Relaxed structures from a DFT study of P on In's site near the interface of Al2O3 on In-terminated InP(001)

They can include metastable forms and reference structures, such as a clean host or a free molecule. Learned potentials proposed many of the starting structures, and made any amorphous part.

A periodic cell (Al58H2In55O98P49, charge -4), relaxed in r2SCAN:
262
Lattice="11.8136 0 0 0 11.8136 0 0.3338 0.4991 31.6408" pbc="T T T"
In 0.431 0.142 0.002
O 7.916 10.847 0.037
In 9.038 3.106 0.194
In 11.454 6.296 0.223
In 6.103 0.051 0.373
In 2.739 3.431 0.367
In 2.924 9.115 1.029
In 8.87 9.218 0.967
P 4.349 4.994 1.634
P 7.364 1.843 1.685
P 1.437 1.743 1.805
P 10.245 4.703 1.793
P 7.132 7.642 1.819
P 1.275 7.497 1.891
P 10.576 10.836 1.863
P 4.519 10.735 2.021
In 5.778 3.428 3.04
In 8.884 0.367 3.207
In 11.789 3.253 3.234
In 8.696 6.227 3.21
In 2.89 6.1 3.328
In 11.786 9.2 3.342
In 2.917 0.414 3.357
In 5.971 9.152 3.442
P 4.468 1.892 4.724
P 7.29 4.719 4.723
P 10.261 7.67 4.733
P 10.292 1.839 4.767
P 1.392 4.693 4.827
P 4.334 7.704 4.792
P 1.5 10.653 4.813
P 7.432 10.737 4.799
In 11.779 0.336 6.211
In 5.9 0.378 6.212
In 2.945 3.269 6.242
In 8.802 3.301 6.215
In 5.859 6.229 6.204
In 11.745 6.228 6.23
In 8.852 9.186 6.23
In 2.952 9.194 6.3
P 1.459 1.792 7.717
P 7.364 1.818 7.727
P 4.408 4.756 7.719
P 10.284 4.755 7.729
P 1.435 7.7 7.71
P 7.348 7.712 7.697
P 4.45 10.693 7.731
P 10.322 10.664 7.713
In 2.948 0.337 9.197
In 8.833 0.321 9.182
In 5.896 3.293 9.187
In 11.792 3.277 9.185
In 2.928 6.237 9.171
In 8.826 6.253 9.188
In 5.901 9.185 9.21
In 11.792 9.184 9.179
P 1.459 10.658 10.638
P 4.427 1.827 10.667
P 10.309 1.796 10.658
P 1.451 4.782 10.656
P 7.366 4.766 10.658
P 4.426 7.666 10.669
P 10.334 7.704 10.66
P 7.386 10.656 10.69
In 11.775 0.292 12.126
In 2.974 3.348 12.122
In 8.856 3.312 12.132
In 2.914 9.152 12.093
In 5.912 0.356 12.152
In 5.896 6.184 12.188
In 11.798 6.239 12.174
In 8.882 9.173 12.163
P 1.412 1.894 13.484
P 4.398 10.626 13.503
P 7.407 1.85 13.605
P 10.329 4.756 13.646
P 7.456 7.618 13.596
P 1.463 7.721 13.642
P 10.377 10.605 13.643
P 4.431 4.73 13.716
In 2.831 0.327 14.837
In 6.015 9.222 14.94
In 8.901 0.341 15.066
In 11.816 3.28 15.119
In 5.942 3.218 15.215
In 8.881 6.181 15.215
In 2.964 6.307 15.153
In 11.774 9.08 15.232
P 4.425 1.486 16.438
P 1.405 10.791 16.437
P 7.185 10.909 16.365
P 4.506 7.825 16.502
P 10.402 1.783 16.585
P 1.472 4.816 16.57
P 7.402 4.686 16.723
P 10.37 7.582 16.795
In 8.645 9.29 17.534
In 2.936 3.075 17.621
In 3.517 9.927 17.557
In 6.191 6.581 17.935
In 0.234 0.519 18.139
In 9.054 3.234 18.236
P 5.133 12.005 18.197
O 1.504 7.949 18.309
In 0.391 6.261 18.48
O 7.155 8.245 18.613
O 1.498 2.052 18.764
H 9.979 4.556 18.934
O 4.408 3.291 19.1
O 8.383 1.619 19.185
O 2.598 10.229 19.454
O 8.581 10.239 19.453
O 4.191 0.607 19.608
O 3.443 5.96 19.652
Al 1.338 8.978 19.673
O 0.79 4.602 19.909
O 6.109 5.804 19.937
Al 4.652 4.784 19.957
Al 7.049 9.342 20.019
O 11.434 9.319 20.041
O 11.537 11.78 20.071
Al 1.137 2.914 20.235
O 5.449 9.996 20.242
Al 10.109 10.636 20.335
Al 3.928 10.773 20.501
Al 4.426 2.197 20.64
O 11.673 6.899 20.661
Al 8.073 1.383 20.862
O 6.298 2.086 21.003
O 11.421 2.458 20.984
Al 3.116 6.794 21.105
O 2.229 8.277 21.105
O 2.626 2.865 21.221
O 9.601 0.399 21.409
Al 0.478 5.472 21.388
O 7.228 8.153 21.398
O 4.801 3.931 21.528
Al 6.223 6.673 21.514
Al 10.967 8.32 21.518
O 8.551 3.046 21.725
O 9.588 9.563 21.69
Al 11.379 0.778 21.804
O 7.36 11.859 22.036
O 4.311 0.985 22.142
Al 10.274 3.229 22.13
Al 6.722 3.583 22.053
O 2.154 5.618 22.122
O 4.558 6.874 22.138
O 3.118 10.563 22.119
O 10.974 4.841 22.405
O 1.252 0.856 22.526
O 6.927 5.357 22.497
Al 3.081 4.025 22.558
Al 5.992 0.949 22.663
O 9.864 7.344 22.656
Al 8.47 8.509 22.699
O 0.308 8.99 22.742
Al 2.105 9.165 22.665
Al 8.964 11.406 22.988
Al 2.871 12.115 22.961
O 10.854 11.434 23.337
O 10.995 2.215 23.401
O 6.455 2.555 23.473
Al 10.282 5.969 23.637
O 1.607 3.673 23.735
O 4.154 4.684 23.827
O 2.85 8.015 23.819
Al 1.042 1.985 23.937
Al 3.799 6.49 23.927
O 8.499 9.9 23.902
O 7.576 7.597 24.021
O 8.779 1.044 24.1
Al 11.752 10.147 24.06
Al 7.312 5.882 24.17
O 1.737 10.235 24.336
O 8.969 5.062 24.354
O 2.843 1.238 24.467
O 6.112 12.126 24.47
O 11.736 6.281 24.614
Al 7.262 1.644 24.724
Al 1.189 5.011 24.886
O 5.231 6.706 24.929
Al 10.302 1.466 25.002
O 6.797 4.674 25.346
Al 8.134 8.838 25.309
Al 2.379 8.883 25.3
O 0.281 1.307 25.373
Al 5.026 4.625 25.389
O 2.637 5.827 25.42
O 10.963 9.439 25.462
O 6.306 9.447 25.57
O 9.429 7.451 25.736
Al 8.535 3.988 25.795
O 10.209 3.168 25.887
Al 11.362 7.665 25.904
Al 3.695 1.385 26.026
Al 6.02 11.143 25.952
O 4.614 2.957 26.089
Al 5.368 8.051 26.099
O 7.775 2.385 26.191
O 1.031 4.175 26.446
O 1.235 8.198 26.422
O 3.708 8.67 26.413
O 9.727 12.117 26.38
O 4.531 11.753 26.651
O 8.554 9.588 26.912
Al 10.237 10.395 26.922
Al 0.746 0.874 26.985
O 4.54 5.266 27.082
Al 11.381 3.487 27.204
Al 2.627 4.999 27.176
Al 9.337 6.531 27.235
O 11.101 6.455 27.228
O 6.573 7.356 27.246
O 12.056 11.073 27.249
O 2.386 1.384 27.26
O 8.736 4.896 27.316
O 6.897 11.96 27.301
Al 8.433 1.078 27.448
Al 2.582 7.994 27.807
Al 4.871 3.553 27.866
O 11.52 1.897 27.991
O 1.912 6.321 28.15
Al 5.625 6.214 28.324
Al 7.616 8.72 28.27
O 3.116 3.701 28.358
O 10.785 9.345 28.454
Al 5.368 12.045 28.472
O 4.893 1.963 28.566
O 8.852 2.444 28.594
O 6.312 4.453 28.57
Al 12.067 6.04 28.615
O 8.842 7.362 28.647
O 4.147 7.451 28.578
O 6.052 9.582 28.64
Al 8.076 4.028 28.759
O 11.672 4.326 28.79
Al 0.357 10.329 28.823
Al 3.064 1.855 28.909
O 1.954 9.447 28.89
O 9.184 11.899 28.896
Al 10.468 1.266 29.33
O 3.677 11.847 29.273
Al 5.168 8.438 29.631
Al 9.972 8.313 29.706
O 11.442 7.043 29.845
O 8.417 9.408 29.78
O 6.159 6.986 29.915
Al 8.019 11.09 29.947
O 11.674 11.705 29.873
Al 3.006 10.434 29.972
O 6.446 11.963 29.951
O 1.735 2.084 30.097
Al 0.56 3.418 30.176
O 8.606 4.664 30.272
O 10.903 2.416 30.726
O 4.146 9.306 30.739
H 4.215 3.073 30.969
O 1.223 4.707 31.181
O 2.084 10.843 31.405
O 10.327 8.425 31.463
In 7.098 5.961 31.578

A periodic cell (Al58H2In55O98P49, charge -2), relaxed in r2SCAN:
262
Lattice="11.8136 0 0 0 11.8136 0 0.3338 0.4991 31.6408" pbc="T T T"
In 0.459 0.156 0.033
O 7.938 10.869 0.095
In 9.03 3.153 0.205
In 11.465 6.33 0.225
In 6.116 0.061 0.433
In 2.755 3.475 0.373
In 2.945 9.105 1.026
In 8.899 9.24 1.017
P 4.386 5.022 1.619
P 7.382 1.873 1.691
P 1.473 1.771 1.807
P 10.264 4.729 1.792
P 7.158 7.649 1.821
P 1.294 7.5 1.891
P 10.611 10.862 1.872
P 4.525 10.727 2.033
In 5.801 3.452 3.03
In 8.912 0.394 3.196
In 11.81 3.271 3.222
In 8.723 6.238 3.21
In 2.918 6.11 3.316
In 11.823 9.214 3.331
In 2.942 0.429 3.355
In 5.99 9.155 3.443
P 4.505 1.906 4.703
P 7.319 4.726 4.711
P 10.297 7.682 4.714
P 10.324 1.852 4.755
P 1.429 4.698 4.811
P 4.362 7.701 4.783
P 1.532 10.661 4.801
P 7.468 10.747 4.775
In 11.812 0.344 6.18
In 5.948 0.398 6.174
In 2.983 3.275 6.213
In 8.829 3.308 6.187
In 5.893 6.232 6.181
In 11.786 6.241 6.194
In 8.89 9.196 6.195
In 2.983 9.199 6.273
P 1.503 1.79 7.683
P 7.405 1.824 7.713
P 4.45 4.754 7.697
P 10.327 4.759 7.682
P 1.475 7.702 7.69
P 7.394 7.714 7.662
P 4.494 10.706 7.678
P 10.368 10.662 7.685
In 2.996 0.331 9.138
In 8.89 0.324 9.133
In 11.831 3.282 9.114
In 2.973 6.235 9.127
In 8.876 6.25 9.126
In 5.943 9.202 9.129
In 11.837 9.188 9.142
In 5.932 3.296 9.159
P 4.459 1.812 10.632
P 10.387 1.786 10.612
P 1.487 4.772 10.604
P 7.43 4.768 10.618
P 4.477 7.693 10.601
P 10.385 7.686 10.62
P 1.525 10.652 10.603
P 7.431 10.652 10.627
In 8.92 3.289 12.048
In 2.973 9.144 12.042
In 5.964 0.34 12.073
In 11.878 0.311 12.07
In 2.967 3.308 12.052
In 5.973 6.241 12.077
In 11.86 6.231 12.113
In 8.916 9.16 12.066
P 7.464 1.84 13.526
P 1.485 1.854 13.534
P 4.469 4.769 13.523
P 4.455 10.618 13.461
P 10.439 10.592 13.524
P 10.402 4.717 13.589
P 1.526 7.707 13.61
P 7.496 7.653 13.568
In 8.917 0.253 14.907
In 3.067 0.397 14.874
In 6.073 9.286 14.904
In 5.84 3.193 14.977
In 3.015 6.198 15.027
In 11.865 3.282 15.104
In 8.994 6.206 15.079
In 11.787 9.091 15.108
P 4.712 1.478 16.421
P 4.63 7.692 16.389
P 1.421 10.836 16.354
P 7.341 10.848 16.381
P 10.417 1.673 16.549
P 7.387 4.716 16.492
P 1.614 4.721 16.577
P 10.53 7.478 16.73
In 2.986 9.22 17.408
In 8.797 9.157 17.406
In 3.077 2.889 17.585
In 8.715 3.014 17.775
In 6.258 6.483 17.94
In 0.279 0.466 18.167
In 0.586 6.168 18.446
O 1.55 7.988 18.355
O 7.295 8.125 18.562
O 1.538 1.999 18.78
P 5.82 11.774 18.927
O 4.379 3.246 19.197
O 8.713 10.152 19.314
O 7.12 0.652 19.404
O 2.733 10.138 19.367
H 8.624 2.964 19.488
O 3.311 5.949 19.68
Al 1.355 8.988 19.765
O 4.513 0.527 19.883
O 0.654 4.552 19.895
O 6.013 5.802 19.942
Al 7.272 9.229 19.932
Al 4.545 4.782 19.993
O 5.708 10.242 20
O 11.482 9.338 20.059
O 11.501 11.791 20.103
Al 1.101 2.88 20.232
Al 10.117 10.608 20.327
Al 3.959 10.712 20.485
O 11.731 6.91 20.623
Al 4.373 2.249 20.802
Al 7.829 1.298 21.003
O 11.372 2.44 20.994
O 2.266 8.297 21.132
O 6.224 2.211 21.164
Al 3.048 6.753 21.176
O 9.432 0.391 21.317
O 2.55 2.865 21.256
Al 0.401 5.444 21.39
O 7.163 8.155 21.374
Al 6.16 6.661 21.531
Al 10.965 8.292 21.509
O 4.669 4.005 21.601
O 9.535 9.472 21.581
Al 11.329 0.779 21.825
O 8.497 2.986 21.77
O 2.06 5.592 22.142
O 3.182 10.565 22.091
Al 10.228 3.206 22.156
Al 6.723 3.627 22.191
O 4.508 6.868 22.151
O 7.211 11.907 22.232
O 4.222 1.121 22.352
O 10.888 4.837 22.402
O 1.216 0.833 22.567
Al 3.018 4.033 22.614
O 6.876 5.395 22.552
O 9.861 7.333 22.635
Al 8.464 8.503 22.69
O 0.308 8.995 22.723
Al 2.113 9.177 22.685
Al 5.872 1.022 22.904
Al 8.891 11.473 23.036
Al 2.814 12.068 23.059
O 10.79 11.395 23.186
O 10.953 2.191 23.416
O 6.433 2.622 23.627
Al 10.22 5.978 23.67
O 1.571 3.668 23.785
O 2.849 8.039 23.831
O 4.112 4.686 23.907
O 8.519 9.921 23.861
Al 1.014 1.975 23.981
Al 3.789 6.503 24.044
O 7.591 7.651 24.017
Al 11.725 10.181 24.01
O 8.761 1.076 24.165
Al 7.16 5.981 24.263
O 1.752 10.291 24.26
O 8.881 5.124 24.386
O 2.767 1.183 24.573
O 11.701 6.293 24.608
O 6.061 12.193 24.628
Al 7.257 1.67 24.856
Al 1.159 5.042 24.916
O 5.304 6.807 24.875
Al 10.259 1.559 25.097
Al 2.376 8.94 25.295
Al 8.147 8.891 25.306
O 12.041 1.313 25.404
Al 5.017 4.447 25.414
O 6.753 4.688 25.397
O 2.596 5.899 25.428
O 10.965 9.505 25.434
O 6.328 9.5 25.572
O 9.442 7.507 25.733
Al 8.51 4.06 25.83
O 10.213 3.256 25.901
Al 11.356 7.709 25.896
Al 3.66 1.325 26.112
O 4.621 2.862 26.146
Al 5.385 8.11 26.11
Al 6.016 11.153 26.082
O 7.804 2.448 26.271
O 1.226 8.259 26.401
O 3.711 8.717 26.386
O 9.705 12.177 26.437
O 1.034 4.208 26.475
O 4.505 11.716 26.763
O 8.561 9.645 26.904
Al 10.244 10.445 26.937
Al 0.72 0.915 27.029
O 4.529 5.238 27.03
Al 11.373 3.55 27.248
Al 2.623 5.029 27.203
O 11.108 6.497 27.224
Al 9.343 6.587 27.242
O 6.601 7.373 27.212
O 2.361 1.395 27.333
O 8.727 4.959 27.344
O 12.047 11.105 27.256
O 6.892 12.029 27.373
Al 8.431 1.131 27.543
Al 2.582 8.033 27.793
Al 4.858 3.561 27.922
O 11.494 1.95 28.011
O 1.909 6.37 28.146
Al 5.64 6.234 28.286
Al 7.623 8.768 28.271
O 3.109 3.734 28.384
O 4.168 7.462 28.509
O 10.775 9.394 28.461
O 4.883 1.986 28.643
O 6.299 4.486 28.571
Al 12.066 6.095 28.626
O 8.849 7.42 28.646
O 6.029 9.604 28.576
Al 5.354 12.068 28.562
O 8.848 2.51 28.655
Al 8.07 4.088 28.791
O 11.673 4.382 28.822
Al 0.359 10.364 28.836
O 1.958 9.476 28.872
Al 3.053 1.882 28.978
O 9.189 11.962 28.966
Al 10.49 1.311 29.385
O 3.662 11.884 29.351
Al 5.164 8.459 29.59
Al 9.969 8.36 29.721
O 11.447 7.104 29.846
O 8.398 9.452 29.781
O 6.168 7.022 29.874
O 11.701 11.75 29.879
Al 2.994 10.443 29.99
Al 8.039 11.13 30.011
O 6.444 11.952 30.012
O 1.716 2.131 30.136
Al 0.555 3.475 30.22
O 8.59 4.744 30.299
O 4.142 9.301 30.713
O 10.903 2.473 30.757
H 4.199 3.125 30.938
O 1.235 4.769 31.2
O 2.066 10.82 31.422
O 10.329 8.466 31.471
In 7.087 6.024 31.57

A periodic cell (Al58H2In55O98P49, charge -2), relaxed in r2SCAN:
262
Lattice="11.8136 0 0 0 11.8136 0 0.3338 0.4991 31.6408" pbc="T T T"
In 6.492 5.666 0.017
In 0.48 0.135 0.062
O 7.882 10.854 0.067
In 9.022 3.038 0.16
In 2.756 3.282 0.187
In 11.532 6.285 0.162
In 6.071 0.069 0.382
In 8.926 9.237 0.85
In 2.942 9.126 1.036
P 4.508 4.757 1.509
P 7.407 1.797 1.682
P 10.295 4.665 1.689
P 7.318 7.505 1.73
P 1.528 1.732 1.804
P 1.361 7.43 1.833
P 10.626 10.798 1.831
P 4.567 10.694 2.025
In 5.893 3.31 3.119
In 8.968 0.34 3.181
In 11.837 3.232 3.178
In 3.081 6.1 3.19
In 8.855 6.138 3.23
In 5.996 9.032 3.336
In 0.043 9.147 3.288
In 2.978 0.379 3.368
P 4.532 1.839 4.716
P 10.36 1.825 4.715
P 1.551 4.672 4.657
P 7.37 4.697 4.697
P 4.424 7.637 4.735
P 10.357 7.635 4.684
P 7.506 10.622 4.652
P 1.544 10.612 4.753
In 6.009 0.299 6.135
In 0.083 6.189 6.131
In 11.846 0.317 6.167
In 3.01 3.257 6.204
In 8.881 3.273 6.19
In 5.948 6.196 6.201
In 3.01 9.162 6.232
In 8.936 9.156 6.18
P 1.517 1.785 7.644
P 7.421 1.794 7.649
P 10.388 4.755 7.614
P 1.51 7.679 7.639
P 7.424 7.709 7.633
P 4.516 10.667 7.619
P 10.386 10.653 7.642
P 4.465 4.744 7.667
In 3.028 0.323 9.108
In 8.906 0.327 9.121
In 5.961 3.291 9.149
In 11.847 3.28 9.12
In 2.998 6.232 9.136
In 8.933 6.249 9.104
In 5.965 9.199 9.132
In 11.863 9.177 9.122
P 4.474 1.813 10.58
P 10.373 1.805 10.577
P 1.477 4.801 10.575
P 7.438 4.817 10.576
P 4.483 7.714 10.576
P 10.381 7.723 10.59
P 1.554 10.647 10.552
P 7.431 10.681 10.587
In 11.874 0.3 12.029
In 2.967 3.314 12.017
In 5.973 0.367 12.085
In 8.908 3.331 12.05
In 6.006 6.325 12.11
In 11.857 6.282 12.12
In 2.998 9.166 12.069
In 8.905 9.207 12.072
P 1.451 1.871 13.433
P 4.466 4.802 13.432
P 7.439 1.881 13.499
P 10.363 4.808 13.543
P 10.417 10.636 13.507
P 4.462 10.666 13.475
P 1.492 7.787 13.614
P 7.421 7.855 13.626
In 2.948 0.391 14.85
In 9.094 0.509 14.926
In 3.065 6.272 14.948
In 11.752 3.23 15.036
In 5.813 3.255 14.975
In 8.876 6.267 15.037
In 5.998 9.476 15.146
In 11.766 9.213 15.174
P 4.67 1.444 16.298
P 1.688 4.639 16.339
P 7.32 4.793 16.391
P 4.575 7.732 16.449
P 1.419 10.9 16.486
P 7.567 11.06 16.508
P 10.588 1.663 16.56
P 10.436 7.528 16.683
In 3.077 2.842 17.538
In 2.79 9.077 17.496
In 8.642 2.889 17.62
In 8.818 9.2 17.695
In 6.27 6.492 17.932
P 6.984 0.889 18.13
In 0.482 5.971 18.067
O 1.403 7.769 18.414
O 7.155 8.216 18.578
O 1.428 2.162 18.692
In 1.403 11.907 18.975
O 4.365 3.188 19.147
H 9.05 3.756 19.082
O 8.14 0.901 19.286
O 2.363 10.001 19.435
O 8.564 10.121 19.575
O 3.414 5.916 19.671
O 0.592 4.723 19.82
O 3.479 0.543 19.894
O 6.066 5.756 19.934
Al 1.043 8.581 19.921
Al 4.605 4.704 19.957
Al 6.952 9.308 19.994
O 11.218 9.299 20.027
O 5.338 9.957 20.133
Al 1.035 3.027 20.156
Al 3.79 10.681 20.422
Al 10.082 10.705 20.42
O 11.675 11.714 20.377
Al 4.194 2.072 20.663
O 11.855 7.155 20.839
Al 7.986 1.294 21.005
O 6.23 2.012 21.029
O 11.391 2.501 20.986
Al 3.135 6.751 21.137
O 2.489 2.961 21.201
O 2.312 8.264 21.179
Al 0.441 5.572 21.355
O 7.171 8.157 21.41
O 9.585 0.442 21.466
Al 6.197 6.641 21.512
O 4.743 3.913 21.555
Al 10.863 8.433 21.648
O 8.488 2.996 21.684
Al 11.366 0.858 21.919
O 9.546 9.712 21.869
Al 6.633 3.561 22.032
Al 10.215 3.263 22.088
O 2.107 5.612 22.114
O 3.097 10.578 22.134
O 4.552 6.853 22.179
O 7.307 11.834 22.165
O 4.243 1.12 22.312
O 10.894 4.915 22.326
O 6.912 5.339 22.502
O 1.227 0.897 22.628
Al 3.037 4.036 22.564
Al 5.928 0.977 22.735
O 9.781 7.399 22.679
O 0.3 9.132 22.744
Al 2.115 9.193 22.699
Al 8.364 8.562 22.754
Al 2.839 12.118 23.016
Al 8.941 11.389 23.061
O 10.943 2.28 23.406
O 6.438 2.592 23.502
O 10.802 11.541 23.524
Al 10.232 5.989 23.618
O 1.574 3.712 23.778
O 4.101 4.703 23.854
O 2.818 8.035 23.865
Al 1.043 2.034 24.001
Al 3.762 6.506 23.952
O 8.416 9.92 23.996
O 8.726 1.065 24.148
O 7.507 7.608 24.062
Al 11.761 10.23 24.117
Al 7.29 5.879 24.172
O 8.947 5.096 24.408
O 1.74 10.274 24.4
O 2.785 1.231 24.556
O 11.678 6.322 24.605
O 6.056 12.187 24.561
Al 7.227 1.693 24.767
Al 1.134 5.051 24.898
Al 10.261 1.47 25.001
O 5.175 6.724 24.969
Al 2.346 8.897 25.341
O 12.044 1.428 25.438
Al 4.988 4.652 25.399
O 6.76 4.717 25.389
O 2.574 5.865 25.44
Al 8.074 8.85 25.367
O 10.934 9.468 25.476
O 6.266 9.482 25.637
O 9.363 7.501 25.788
Al 8.475 4.034 25.884
Al 11.306 7.696 25.912
O 10.133 3.205 25.964
Al 6.021 11.186 26.023
Al 3.683 1.399 26.066
O 4.568 2.994 26.128
Al 5.329 8.074 26.109
O 7.714 2.433 26.246
O 0.976 4.221 26.475
O 1.186 8.222 26.461
O 3.671 8.679 26.463
O 9.689 12.184 26.46
O 4.528 11.785 26.739
Al 10.198 10.443 26.911
Al 0.73 0.915 27.004
O 8.524 9.63 26.96
O 4.469 5.303 27.09
Al 11.344 3.493 27.22
Al 2.579 5.023 27.168
O 11.04 6.457 27.215
O 12.037 11.113 27.247
O 2.366 1.404 27.307
Al 9.277 6.562 27.267
O 6.51 7.401 27.308
O 8.614 4.958 27.433
O 6.898 12.001 27.387
Al 8.387 1.21 27.539
Al 2.546 8.008 27.827
Al 4.794 3.604 27.888
O 11.505 1.918 28.058
O 1.886 6.339 28.165
Al 5.516 6.269 28.336
Al 7.613 8.769 28.309
O 3.046 3.735 28.395
O 10.777 9.368 28.439
Al 5.352 12.113 28.501
O 4.864 2.021 28.599
Al 12.036 6.043 28.568
O 4.103 7.482 28.642
O 8.584 2.589 28.749
O 6.148 4.56 28.678
O 8.812 7.391 28.701
O 6.075 9.634 28.704
O 11.603 4.346 28.814
Al 0.369 10.321 28.79
Al 3.047 1.873 28.934
Al 7.878 4.167 28.905
O 1.955 9.468 28.912
O 9.181 12.025 28.99
O 3.66 11.898 29.329
Al 10.592 1.173 29.409
Al 5.14 8.509 29.632
Al 9.997 8.336 29.692
O 11.422 7.029 29.812
O 8.456 9.468 29.817
O 11.744 11.668 29.908
O 6.11 7.052 29.969
Al 2.992 10.472 29.992
Al 7.994 11.145 29.958
O 6.418 12.007 29.987
O 1.727 2.106 30.148
Al 0.544 3.436 30.156
O 8.138 4.78 30.602
O 10.895 2.424 30.735
O 4.144 9.356 30.757
H 4.301 2.941 30.883
O 1.264 4.701 31.159
O 10.422 8.444 31.432
O 2.102 10.849 31.452
